Relaxed structures from a DFT study of the reaction Si-CH3 + HCl → Si-Cl + CH4 of one molecule with one Si-CH3 bond in porous organosilicate glass (SiCOH) with two methyl groups to three Si (modelled as Si27C18O45H54)

They can include metastable forms, forms that only their symmetry keeps from distorting, and reference structures, such as a clean host or a free molecule. Many lattices were held, and may come from another functional. Learned potentials proposed many of the starting structures, and made any amorphous part.

A cell of the film with the gas or its products, at a minimum along the reaction's path (18 C, 1 Cl, 55 H, 45 O and 27 Si atoms), relaxed in r2SCAN+rVV10:
146
Lattice="13.1147 -0.3886 -0.0922 -0.3884 13.3201 0.3641 -0.1153 0.3827 12.5071" pbc="T T T"
O 9.892 -0.281 -0.019
O 3.091 1.032 0.145
H 11.474 9.79 0.408
C 10.54 10.36 0.373
Si 10.864 12.171 0.447
O 0.757 5.025 0.666
Si 2.018 11.063 0.674
Si 7.987 13.082 0.935
H 11.397 2.82 1
O 8.065 1.271 1.084
Si 2.189 5.639 1.123
H 9.92 10.048 1.22
O 1.632 9.628 1.277
H 6.333 3.759 1.528
H 8.008 4.336 1.467
Si 3.117 0.374 1.613
H 3.375 3.584 1.733
O 1.86 7.05 1.838
O 2.446 12.097 1.845
O 11.675 12.565 1.802
C 7.278 3.798 2.079
H 4.452 8.694 2.184
O 7.935 12.053 2.198
O 4.574 0.603 2.257
C 3.088 4.503 2.255
Si 2.033 8.539 2.417
O 2.009 1.087 2.545
Si 7.875 2.105 2.465
H 6.732 9.278 2.452
H 4.001 4.971 2.64
H 7.113 4.374 2.996
C 3.749 8.828 3.013
H 2.455 4.218 3.101
O 12.672 10.572 3.177
O 9.286 2.138 3.268
Si 11.885 11.985 3.295
O 6.807 1.318 3.422
H 8.209 9.222 3.426
C 7.183 9.605 3.393
H 3.878 9.846 3.399
Si 5.584 0.271 3.477
Si 7.226 11.437 3.527
O 0.934 8.71 3.605
O 5.724 12.069 3.659
H 4.027 8.125 3.805
Si 1.247 1.12 3.968
H 11.297 6.331 3.991
O 10.476 11.731 4.027
H 6.624 9.152 4.216
O 0.69 2.604 4.28
Si 0.249 9.97 4.345
O -0.389 13.418 4.284
Si 9.868 2.031 4.786
O 11.293 2.805 4.79
H 9.874 7.065 4.762
O 4.855 0.443 4.9
O 8.035 11.887 4.864
H 2.777 6.2 5.037
C 10.822 6.551 4.953
O 1.385 10.82 5.127
O 10.136 0.478 5.173
O 2.243 0.694 5.158
O 12.251 9.009 5.27
Si 9.571 12.205 5.304
Si 12.807 2.78 5.364
H 10.607 5.593 5.437
H 8.502 3.841 5.734
O 0.099 4.713 5.732
Si 3.608 0.27 5.92
H 7.752 2.257 6.003
C 8.706 2.796 5.992
H 3.043 4.738 5.989
C 2.691 5.775 6.042
Si 11.922 7.587 5.995
H 2.468 8.433 6.284
O 0.238 7.247 6.396
Si 0.935 5.79 6.6
H 3.984 9.295 6.598
Si 2.046 10.801 6.614
H 12.665 0.738 6.747
H 3.357 6.326 6.712
H 9.906 10.225 6.717
O 3.1 12.028 6.718
C 10.043 11.305 6.83
C 12.964 1.78 6.904
C 2.933 9.209 6.895
H 9.122 2.775 7.004
H 11.1 11.479 7.062
H 3.925 2.359 7.192
C 3.87 1.291 7.423
H 0.881 2.172 7.361
O 11.203 7.942 7.409
H 12.329 2.19 7.697
O 0.813 11.031 7.657
H 9.452 11.653 7.683
H 4.805 1.008 7.919
H 2.888 8.878 7.937
H 3.051 1.136 8.134
O 0.846 5.41 8.184
H 4.771 10.15 8.917
Si 11.54 7.988 8.998
Cl 9.965 0.862 9.118
H 4.66 7.288 9.066
Si 0.498 10.791 9.221
O 12.558 9.21 9.321
O 12.262 6.594 9.412
H 4.382 5.602 9.52
H 2.553 3.563 9.591
Si 0.471 6.071 9.616
H 4.729 11.776 9.608
H 9.28 7.385 9.706
H 9.5 9.142 9.684
C 4.523 6.611 9.917
C 9.98 8.192 9.941
C 4.726 10.71 9.855
O -0.131 12.146 9.855
H 10.811 0.458 10.016
H 3.965 2.585 10.049
O 1.884 10.441 9.96
O 1.702 7 10.113
C 3.114 3.152 10.437
H 5.634 10.493 10.424
H 5.449 6.62 10.501
O 1.343 0.927 10.622
O 0.181 4.859 10.632
Si 3.237 10.264 10.833
H 7.096 0.371 10.939
Si 3.094 7.16 10.942
H 3.505 3.985 11.031
H 10.166 8.181 11.018
Si 0.004 12.968 11.237
O 3.294 8.724 11.345
Si 2.049 2.109 11.504
H 6.917 11.994 11.743
O 11.64 13.039 11.651
H 10.936 2.844 11.808
H 9.895 10.484 11.958
O 3.13 11.252 12.132
C 6.671 12.984 12.138
Si 0.005 4.309 12.158
O 0.885 2.944 12.255
O 3.003 6.286 12.308
H 10.769 4.501 12.414
O 0.607 12.021 12.401
C 11.368 3.588 12.485
H 5.646 12.952 12.522

A cell of the film with the gas or its products, at a minimum along the reaction's path (18 C, 1 Cl, 55 H, 45 O and 27 Si atoms), relaxed in r2SCAN+rVV10:
146
Lattice="13.1147 -0.3886 -0.0922 -0.3884 13.3201 0.3641 -0.1153 0.3827 12.5071" pbc="T T T"
O 10.036 -0.296 -0.008
H 6.281 0.157 0.138
O 3.28 0.923 0.238
C 10.699 10.357 0.335
H 11.63 9.787 0.431
O 0.94 5.064 0.463
Si 11.021 12.166 0.465
H 11.54 2.892 0.628
Si 8.643 -0.078 0.795
Si 2.173 10.996 0.764
Si 2.353 5.613 1.057
H 10.016 10.03 1.126
O 1.768 9.548 1.323
H 6.322 3.235 1.355
H 7.783 4.225 1.537
O 8.765 1.31 1.64
H 3.512 3.515 1.557
Si 3.235 0.287 1.715
O 1.996 6.963 1.869
O 11.759 12.513 1.881
O 2.576 12.008 1.968
C 7.084 3.571 2.067
C 3.166 4.373 2.143
H 6.747 9.259 2.095
O 8.071 12 2.199
O 4.659 0.541 2.419
H 4.505 8.638 2.413
Si 2.086 8.447 2.478
O 2.082 1.012 2.587
H 4.035 4.804 2.652
Si 7.962 2.132 2.79
H 6.586 4.158 2.842
H 2.472 3.997 2.901
H 8.245 9.049 3.013
C 7.227 9.451 3.058
C 3.75 8.754 3.198
O -0.322 10.916 3.348
Si 7.307 11.248 3.424
Si 11.98 11.924 3.364
O 6.944 1.111 3.544
Si 5.704 0.087 3.569
O 0.888 8.572 3.572
H 3.845 9.768 3.603
O 5.819 11.902 3.602
H 6.681 8.903 3.83
O 9.033 2.637 3.911
Si 1.381 0.998 4.042
H 3.984 8.037 3.991
O 10.577 11.645 4.096
H 10.893 6.202 4.312
Si 0.252 9.814 4.384
O -0.316 13.374 4.361
O 0.919 2.491 4.471
H 2.404 6.113 4.486
O 11.471 2.453 4.835
O 8.099 11.5 4.826
H 4.947 3.308 4.946
O 5.022 0.156 5.022
O 9.861 0.365 4.99
Si 9.961 1.96 5.039
O 2.402 0.439 5.149
H 5.915 4.792 5.156
H 9.642 7.058 5.234
O 12.165 8.883 5.223
C 10.584 6.506 5.317
O 1.423 10.512 5.255
Si 9.551 12.063 5.285
H 2.985 4.752 5.447
Si 12.946 2.596 5.503
C 2.579 5.767 5.509
H 6.591 3.209 5.631
C 5.683 3.812 5.577
O 0.055 4.561 5.873
H 10.396 5.596 5.897
H 3.334 6.404 5.974
Si 11.88 7.541 6.103
O 0.186 7.142 6.324
H 3.649 8.726 6.333
Si 3.335 13.329 6.347
Si 1.001 5.744 6.447
H 5.277 3.946 6.582
Si 2.094 10.565 6.73
O 3.181 11.767 6.763
H 12.996 0.539 6.875
Cl 9.309 2.589 6.874
H 10.094 10.29 6.891
C 10.06 11.383 6.91
C -0.007 2.003 7.147
C 2.977 9.007 7.151
H 11.064 11.734 7.177
H 3.829 2.107 7.256
H 2.281 8.185 7.328
C 3.912 1.041 7.489
H 0.975 2.161 7.605
O 11.417 8.035 7.583
H 9.371 11.699 7.701
H 12.352 1.916 7.789
O 0.872 10.881 7.767
H 4.89 0.878 7.952
O 1.299 5.489 8.031
H 3.579 9.137 8.053
H 3.138 0.791 8.224
H 5.1 10.412 9.035
H 5.026 7.188 9.104
Si 11.821 7.889 9.151
O 12.62 6.487 9.337
Si 0.668 10.729 9.363
Si 0.88 6.036 9.496
H 2.984 3.398 9.625
H 4.754 5.539 9.679
O -0.319 9.501 9.686
H 4.868 11.985 9.802
O 0.021 12.094 9.947
C 4.875 6.577 10.001
H 9.685 7.013 9.96
H 9.711 8.782 10.012
O 2.119 10.488 10.023
C 4.954 10.911 9.997
H 4.313 2.337 10.139
O 2.051 6.997 10.061
C 10.308 7.883 10.191
O 0.654 4.745 10.432
C 3.491 2.966 10.494
H 5.783 6.641 10.608
H 5.853 10.749 10.6
O 1.579 0.852 10.668
Si 3.409 7.174 10.943
Si 3.471 10.312 10.901
H 3.918 3.785 11.083
H 10.565 7.85 11.254
O 3.605 8.746 11.305
Si 0.185 12.938 11.317
H 7.253 1.22 11.421
Si 2.324 2.013 11.542
H 11.313 2.736 11.455
O 11.862 13.067 11.75
H 11.041 4.445 11.858
H 10.129 10.492 11.877
H 6.646 12.787 11.905
Si 0.31 4.28 11.961
C 7.118 0.39 12.123
C 11.638 3.56 12.1
O 1.193 2.943 12.232
O 3.252 6.343 12.329
O 3.316 11.207 12.258
O 0.788 11.976 12.473

A cell of the film after the reaction, with the volatile product taken out (17 C, 1 Cl, 51 H, 45 O and 27 Si atoms), relaxed in r2SCAN+rVV10:
141
Lattice="13.1147 -0.3886 -0.0922 -0.3884 13.3201 0.3641 -0.1153 0.3827 12.5071" pbc="T T T"
O 10.034 -0.277 -0.01
H 6.258 -0.019 0.035
O 3.274 0.929 0.239
C 10.678 10.367 0.33
H 11.607 9.791 0.411
O 0.932 5.069 0.476
Si 11.011 12.174 0.465
H 11.551 2.841 0.644
Si 8.611 -0.098 0.75
Si 2.182 11 0.761
Si 2.349 5.611 1.065
H 10.003 10.038 1.127
O 1.783 9.551 1.322
O 8.626 1.335 1.521
H 6.204 3.307 1.464
H 3.469 3.496 1.573
H 7.686 4.273 1.58
Si 3.243 0.29 1.714
O 2.009 6.968 1.872
O 11.747 12.512 1.885
O 2.589 12.01 1.965
C 7.017 3.606 2.132
H 6.819 9.261 2.103
C 3.15 4.367 2.155
O 8.088 12.023 2.21
O 4.675 0.546 2.403
H 4.533 8.654 2.404
Si 2.11 8.454 2.477
O 2.095 1.005 2.599
H 4.033 4.784 2.649
Si 7.925 2.135 2.748
H 2.455 4.013 2.922
H 6.583 4.171 2.963
H 8.287 9.069 3.074
C 7.266 9.465 3.08
C 3.778 8.76 3.189
O -0.312 10.914 3.339
Si 7.323 11.266 3.432
Si 11.982 11.917 3.364
Si 5.706 0.086 3.562
O 6.947 1.112 3.556
O 0.923 8.584 3.582
H 3.868 9.77 3.602
O 5.827 11.903 3.594
O 9.079 2.599 3.797
H 6.697 8.923 3.84
Si 1.379 0.999 4.046
H 4.015 8.038 3.978
O 10.585 11.625 4.106
H 10.94 6.13 4.346
Si 0.27 9.823 4.384
O -0.314 13.369 4.359
O 0.908 2.492 4.459
H 2.463 6.096 4.52
O 11.467 2.502 4.829
O 8.102 11.539 4.836
O 5.008 0.145 5.006
O 9.915 0.375 4.986
Si 9.963 1.973 4.986
O 2.392 0.458 5.171
H 9.685 7.053 5.196
O 12.185 8.878 5.217
C 10.614 6.489 5.328
O 1.427 10.54 5.259
Si 9.567 12.073 5.291
Si 12.945 2.612 5.493
H 3.041 4.757 5.514
C 2.623 5.769 5.552
O 0.087 4.571 5.864
H 10.393 5.612 5.946
H 3.362 6.425 6.019
Si 11.905 7.538 6.103
O 0.217 7.147 6.331
H 3.705 8.788 6.356
Si 3.334 13.346 6.351
Si 1.026 5.746 6.461
Si 2.091 10.583 6.739
Cl 9.215 2.635 6.772
O 3.168 11.794 6.795
H 12.959 0.555 6.871
H 10.047 10.294 6.909
C 10.063 11.388 6.918
C -0.032 2.019 7.139
C 2.981 9.025 7.142
H 3.962 2.144 7.216
H 2.286 8.19 7.241
H 11.084 11.696 7.168
C 3.958 1.079 7.471
H 0.949 2.166 7.606
O 11.432 8.043 7.576
H 9.399 11.742 7.712
H 12.324 1.944 7.773
O 0.862 10.872 7.774
H 4.913 0.851 7.956
O 1.296 5.481 8.048
H 3.524 9.121 8.085
H 3.157 0.905 8.197
H 5.063 10.394 9.008
H 5.038 7.204 9.128
Si 11.815 7.893 9.149
O 12.614 6.491 9.339
Si 0.661 10.726 9.37
Si 0.87 6.037 9.507
H 2.978 3.401 9.623
H 4.737 5.546 9.66
O -0.334 9.506 9.7
H 4.891 11.959 9.808
H 9.668 7.013 9.917
C 4.868 6.574 10.008
H 9.698 8.782 10.001
O 2.11 10.477 10.03
C 4.949 10.88 9.981
O 0.021 12.096 9.953
O 2.042 6.999 10.071
H 4.311 2.353 10.155
C 10.29 7.877 10.171
O 0.635 4.751 10.447
C 3.481 2.977 10.498
H 5.77 6.611 10.627
H 5.854 10.68 10.565
O 1.573 0.859 10.67
Si 3.466 10.302 10.901
Si 3.402 7.168 10.951
H 3.896 3.803 11.087
H 10.533 7.824 11.236
H 7.221 1.028 11.302
O 3.596 8.739 11.319
Si 0.184 12.941 11.322
H 11.287 2.773 11.449
Si 2.316 2.021 11.545
O 11.861 13.068 11.756
H 11.031 4.459 11.944
H 10.095 10.51 11.877
H 6.696 12.596 11.879
C 7.111 0.232 12.046
Si 0.298 4.285 11.976
C 11.629 3.561 12.127
O 1.185 2.947 12.241
O 3.247 6.33 12.333
O 3.322 11.211 12.251
O 0.793 11.981 12.478

A cell of the film after the reaction, with the volatile product taken out (17 C, 1 Cl, 51 H, 45 O and 27 Si atoms), relaxed in r2SCAN+rVV10:
141
Lattice="13.1147 -0.3886 -0.0922 -0.3884 13.3201 0.3641 -0.1153 0.3827 12.5071" pbc="T T T"
O 10.029 -0.293 0.006
H 6.246 -0.183 -0.04
O 3.265 0.931 0.241
H 11.578 9.76 0.442
C 10.653 10.341 0.351
Si 11.001 12.147 0.463
O 0.892 5.019 0.603
Si 8.583 -0.137 0.728
Si 2.179 10.983 0.747
H 11.545 2.791 0.86
Si 2.318 5.581 1.146
H 9.973 10.027 1.151
O 1.783 9.54 1.327
O 8.532 1.316 1.458
H 6.133 3.3 1.478
H 7.627 4.253 1.537
Si 3.25 0.274 1.708
H 3.437 3.479 1.712
O 1.99 6.965 1.912
O 2.601 11.996 1.943
O 11.766 12.493 1.866
C 6.971 3.598 2.117
H 6.831 9.236 2.203
O 8.07 12.016 2.223
C 3.142 4.378 2.264
H 4.587 8.562 2.272
O 4.69 0.521 2.386
Si 2.165 8.458 2.48
O 2.112 0.981 2.611
Si 7.888 2.123 2.711
H 4.042 4.808 2.714
H 6.571 4.173 2.957
H 2.465 4.064 3.065
C 3.878 8.735 3.088
H 8.328 9.092 3.138
C 7.3 9.47 3.163
O -0.273 10.91 3.327
Si 12.002 11.903 3.347
H 4.024 9.76 3.446
Si 7.336 11.279 3.473
Si 5.698 0.085 3.574
O 6.936 1.116 3.57
O 5.833 11.898 3.649
O 9.087 2.583 3.71
O 1.063 8.64 3.662
H 4.133 8.048 3.903
H 6.76 8.931 3.947
Si 1.367 1.012 4.042
O 10.605 11.588 4.082
H 11.184 6.241 4.202
O 0.868 2.509 4.404
Si 0.366 9.889 4.408
O -0.315 13.365 4.35
O 11.445 2.63 4.8
H 2.711 6.127 4.797
O 10.032 0.406 4.911
Si 9.974 2.005 4.92
O 8.132 11.598 4.859
O 4.967 0.159 5.001
H 9.852 7.052 5.05
O 2.361 0.526 5.207
C 10.795 6.513 5.189
O 1.486 10.707 5.248
O 12.323 8.926 5.282
Si 9.62 12.101 5.271
Si 12.936 2.667 5.449
H 3.083 4.671 5.722
H 10.583 5.585 5.729
O 0.148 4.612 5.828
C 2.741 5.709 5.809
Si 3.704 0.116 6.016
Si 12.008 7.551 6.096
H 3.481 6.261 6.395
O 0.318 7.167 6.404
H 2.575 8.298 6.419
Si 1.061 5.731 6.563
H 4.087 9.199 6.623
Cl 9.146 2.61 6.691
Si 2.123 10.658 6.744
H 12.903 0.592 6.79
H 10.06 10.352 6.927
C 10.123 11.445 6.909
O 3.129 11.917 6.922
C 3.061 9.092 6.99
C -0.078 2.05 7.083
H 4.004 2.289 7.139
H 11.163 11.712 7.13
C 3.982 1.237 7.442
O 11.421 7.992 7.547
H 0.895 2.176 7.572
H 12.267 1.97 7.707
H 9.493 11.846 7.709
O 0.864 10.805 7.772
H 4.935 1.011 7.931
H 3.091 8.779 8.037
H 3.183 1.109 8.181
O 1.162 5.395 8.154
H 4.965 10.167 8.988
Si 11.742 7.892 9.137
H 4.94 7.177 9.163
O 12.526 6.496 9.41
Si 0.634 10.686 9.366
Si 0.757 6.005 9.599
O 12.692 9.129 9.595
H 2.87 3.476 9.683
H 4.649 5.506 9.661
H 4.845 11.788 9.678
H 9.557 7.053 9.838
H 9.596 8.823 9.85
C 4.894 10.723 9.927
O 0.051 12.088 9.935
C 4.782 6.526 10.03
O 2.059 10.371 10.048
H 4.225 2.423 10.144
O 1.96 6.946 10.137
C 10.172 7.923 10.087
C 3.399 3.027 10.53
H 5.813 10.547 10.495
O 0.488 4.752 10.571
H 5.694 6.553 10.636
O 1.542 0.864 10.687
Si 3.424 10.219 10.906
Si 3.33 7.105 11.004
H 3.824 3.834 11.139
H 7.204 0.901 11.242
H 10.362 7.913 11.164
Si 0.176 12.923 11.314
O 3.534 8.671 11.389
Si 2.271 2.026 11.573
H 11.212 2.705 11.677
O 11.836 13.018 11.732
H 6.764 12.468 11.842
H 10.071 10.476 11.9
Si 0.226 4.25 12.103
H 10.954 4.391 12.17
O 3.308 11.179 12.224
O 1.131 2.914 12.303
C 11.574 3.504 12.332
O 3.191 6.256 12.382
C 6.728 13.431 12.359
O 0.787 11.964 12.471

A cell of the film after the gas was taken out (18 C, 54 H, 45 O and 27 Si atoms), relaxed in r2SCAN+rVV10:
144
Lattice="13.1147 -0.3886 -0.0922 -0.3884 13.3201 0.3641 -0.1153 0.3827 12.5071" pbc="T T T"
O 9.835 -0.282 -0.063
O 3.12 1.038 0.149
C 10.504 10.371 0.319
H 11.439 9.806 0.406
Si 10.822 12.184 0.418
O 0.802 5.091 0.645
Si 2.039 11.069 0.657
H 11.458 2.884 1.015
Si 7.972 13.077 0.982
O 8.041 1.28 1.093
Si 2.246 5.668 1.119
H 9.839 10.05 1.129
O 1.671 9.626 1.258
H 6.345 3.79 1.532
H 8.024 4.359 1.494
Si 3.138 0.369 1.612
H 3.395 3.578 1.677
O 2.489 12.09 1.835
O 11.562 12.553 1.826
O 1.947 7.064 1.875
C 7.285 3.819 2.093
C 3.12 4.487 2.223
H 4.491 8.761 2.236
O 4.586 0.608 2.272
O 8.008 12.105 2.292
Si 2.072 8.568 2.426
O 2.013 1.068 2.535
Si 7.869 2.12 2.473
H 6.772 9.322 2.464
H 4.038 4.928 2.628
H 7.114 4.386 3.013
C 3.771 8.9 3.049
H 2.476 4.189 3.056
O 12.662 10.579 3.167
O 9.286 2.144 3.266
Si 11.847 11.977 3.302
O 6.803 1.349 3.447
C 7.212 9.631 3.417
H 3.879 9.925 3.42
Si 5.59 0.289 3.498
H 8.237 9.246 3.458
O 0.95 8.733 3.593
Si 7.257 11.46 3.584
O 5.753 12.093 3.687
H 4.043 8.212 3.857
Si 1.241 1.107 3.951
H 11.339 6.295 3.967
O 10.484 11.691 4.109
H 6.64 9.166 4.224
O 0.705 2.598 4.276
Si 0.241 9.979 4.335
O -0.414 13.431 4.257
H 9.898 7.032 4.699
Si 9.878 2.042 4.778
O 11.306 2.811 4.773
O 4.848 0.453 4.915
C 10.842 6.522 4.916
O 8.04 11.883 4.947
H 2.776 6.196 4.989
O 2.225 0.662 5.145
O 1.357 10.836 5.139
O 10.146 0.493 5.18
O 12.244 8.995 5.25
Si 12.817 2.768 5.356
H 10.619 5.568 5.402
Si 9.581 12.212 5.363
H 8.55 3.867 5.76
O 0.116 4.693 5.75
Si 3.589 0.264 5.92
H 7.758 2.297 5.98
C 8.725 2.812 5.992
H 3.066 4.747 5.953
C 2.706 5.781 6
Si 11.924 7.568 5.97
H 2.434 8.439 6.264
O 0.244 7.235 6.372
Si 0.959 5.79 6.586
H 3.953 9.286 6.599
Si 2.027 10.805 6.621
H 12.718 0.693 6.7
H 3.375 6.344 6.656
O 3.096 12.021 6.719
H 9.934 10.286 6.845
C 12.942 1.748 6.888
C 2.9 9.203 6.89
C 10.056 11.37 6.924
H 9.128 2.754 7.008
H 3.827 2.366 7.183
H 11.11 11.565 7.155
C 3.82 1.297 7.419
H 0.834 2.193 7.409
O 11.198 7.913 7.384
H 12.244 2.11 7.651
O 0.808 11.049 7.678
H 9.454 11.732 7.764
H 4.77 1.058 7.91
H 2.846 8.856 7.926
H 3.014 1.112 8.137
O 0.901 5.432 8.177
H 4.723 10.215 8.839
H 4.704 7.249 9.034
Si 11.531 7.981 8.975
Si 0.466 10.802 9.236
O 12.474 9.261 9.297
O 12.322 6.626 9.392
H 4.412 5.574 9.524
H 4.544 11.857 9.464
H 2.602 3.57 9.596
Si 0.525 6.098 9.606
H 9.413 9.007 9.644
H 9.319 7.239 9.702
C 4.648 10.807 9.756
C 4.57 6.589 9.899
C 9.961 8.099 9.916
O -0.118 12.171 9.875
H 3.994 2.559 10.038
O 1.824 10.377 9.99
O 1.757 7.021 10.109
H 5.587 10.701 10.306
C 3.16 3.143 10.435
H 5.502 6.6 10.473
O 1.345 0.95 10.644
O 0.225 4.888 10.622
Si 3.228 10.281 10.795
Si 3.157 7.176 10.927
H 6.943 0.214 11.042
H 3.574 3.965 11.029
H 10.151 8.124 10.993
O 3.387 8.744 11.296
Si -0.002 12.994 11.262
Si 2.081 2.122 11.511
O 11.652 13.063 11.688
H 11.011 2.845 11.837
H 9.917 10.493 11.874
H 6.814 11.874 11.958
O 3.137 11.263 12.098
Si 0.059 4.353 12.155
O 0.951 2.997 12.27
O 3.064 6.33 12.31
C 6.584 12.891 12.291
H 10.812 4.521 12.387
O 0.622 12.037 12.413
C 11.426 3.621 12.489
H 5.583 12.88 12.735

A cell of the film with the gas or its products, at a minimum along the reaction's path (18 C, 1 Cl, 55 H, 45 O and 27 Si atoms), relaxed in r2SCAN+rVV10:
146
Lattice="13.2797 -0.2623 0.3669 -0.2554 13.3476 0.0317 0.3638 0.0324 12.6453" pbc="T T T"
Si 6.642 3.251 0.314
O 3.405 0.397 0.49
O 10.071 1.468 0.476
O 8.232 3.348 0.571
O 4.171 6.448 0.628
Si 3.705 7.987 0.77
O 5.025 8.926 0.763
O 6.696 10.937 0.939
Si 11.989 4.585 1
Si 12.126 12.295 0.988
O 11.63 8.297 1.176
Si 7.448 12.34 1.159
H 1.372 2.456 1.318
Si 9.507 2.708 1.335
O 6.614 0.116 1.539
O 10.647 3.821 1.501
O 5.925 2.638 1.632
H 12.544 1.276 1.675
H 2.913 3.211 1.729
O 12.055 10.853 1.711
H 0.639 5.858 1.756
Si 3.045 0.8 2.023
C 2.205 2.429 2.025
O 2.89 8.146 2.144
O 0.524 9.268 2.075
C 12.398 0.315 2.177
Si 12.242 9.347 2.24
O 8.543 12.17 2.332
C 12.992 5.108 2.449
Si 5.953 1.259 2.477
H 11.429 0.353 2.686
O 1.912 12.968 2.734
O 9.087 2.185 2.8
H 13.185 0.175 2.921
O 4.446 0.867 2.869
H 1.824 2.678 3.021
Si 1.829 9.022 3.01
H 13.264 4.252 3.075
H 12.429 5.82 3.063
O 2.517 10.46 3.345
O 11.454 9.161 3.638
O 6.802 1.428 3.841
Si 2.022 11.886 3.95
Si 8.56 12.013 3.958
Si 8.396 1.629 4.158
H 6.892 10.222 4.177
H 6.13 11.812 4.2
H 0.988 7.128 4.326
O 9.849 11.134 4.347
O 9.015 0.17 4.535
O 0.513 11.69 4.52
C 1.392 8.12 4.552
C 6.997 11.244 4.554
H 11.676 0 4.852
H 8.829 8.189 4.88
Si 10.653 9.827 4.883
H 4.193 12.425 4.98
H 0.636 8.676 5.117
H 2.271 7.992 5.192
H 8.197 3.772 5.312
C 3.144 12.457 5.282
H 3.175 0.141 5.538
C 8.642 2.8 5.544
C 9.532 8.575 5.624
H 6.95 11.216 5.648
H 9.708 2.952 5.739
C 12.097 -0.101 5.853
H 12.784 0.737 6.019
H 10.109 7.729 6.011
O 11.704 10.361 6.005
Si 12.714 11.637 6.083
H 3.019 11.826 6.165
H 8.179 2.42 6.46
H 8.959 8.998 6.454
H 11.278 -0.012 6.571
O 0.194 11.847 7.158
H 1.622 1.445 7.403
H 10.239 1.808 7.919
H 11.74 2.74 7.856
H 2.861 0.305 7.956
H 3.052 3.72 8.051
C 1.892 0.746 8.204
H 6.24 0.811 8.278
C 10.981 2.331 8.53
H 4.487 4.632 8.524
Cl 4.363 11.461 8.462
Si 0.327 12.817 8.454
H 7.04 2.355 8.647
H 0.357 4.627 8.643
C 3.464 4.38 8.822
H 2.88 5.305 8.819
H 1.195 8.778 8.943
O 12.421 -0.077 9.03
C 6.796 1.363 9.041
H 10.472 3.167 9.022
H 2.006 1.316 9.13
H 7.738 0.836 9.233
H 2.91 9.141 9.162
H 2.343 7.469 9.271
C 2.09 8.506 9.513
H 3.698 11.858 9.511
O 0.657 11.865 9.731
Si 11.694 1.171 9.766
H 6.18 5.895 9.891
C 13.324 4.603 10.031
H 12.258 4.854 10.012
H 0.582 5.763 9.989
H 11.56 7.549 10.148
H 4.917 7.107 10.175
H 5.726 9.607 10.335
O 4.396 2.224 10.377
Si 3.441 3.534 10.463
H 6.724 11.054 10.536
Si 5.84 1.51 10.6
C 5.729 6.546 10.648
O 10.463 0.585 10.661
O 12.787 1.889 10.739
O 1.935 3.058 10.845
Si 0.357 3.463 10.825
H 11.638 9.164 10.872
H 6.495 7.259 10.963
H 7.369 9.473 10.996
C 6.463 10.088 10.982
C 11.364 8.12 11.061
O 2.844 12.345 11.057
O 5.517 0.025 11.197
Si 1.313 11.777 11.197
H 10.289 8.089 11.259
Si 1.802 8.715 11.318
O 3.993 4.501 11.647
O 6.722 2.352 11.672
O 1.326 10.235 11.658
O 0.635 7.71 11.834
Si 5.15 5.557 12.09
O 3.17 8.408 12.125
Si 4.057 12.725 12.087
Si 10.3 0.172 12.213
O 0.534 12.644 12.305
Si 12.304 7.449 12.491
O 8.581 12.848 12.458
O 13.201 3.596 12.704
O 6.423 4.759 12.706
Si 5.853 10.339 12.696
O 11.194 12.466 12.653
O 11.884 5.903 12.763
O 4.577 11.359 12.763
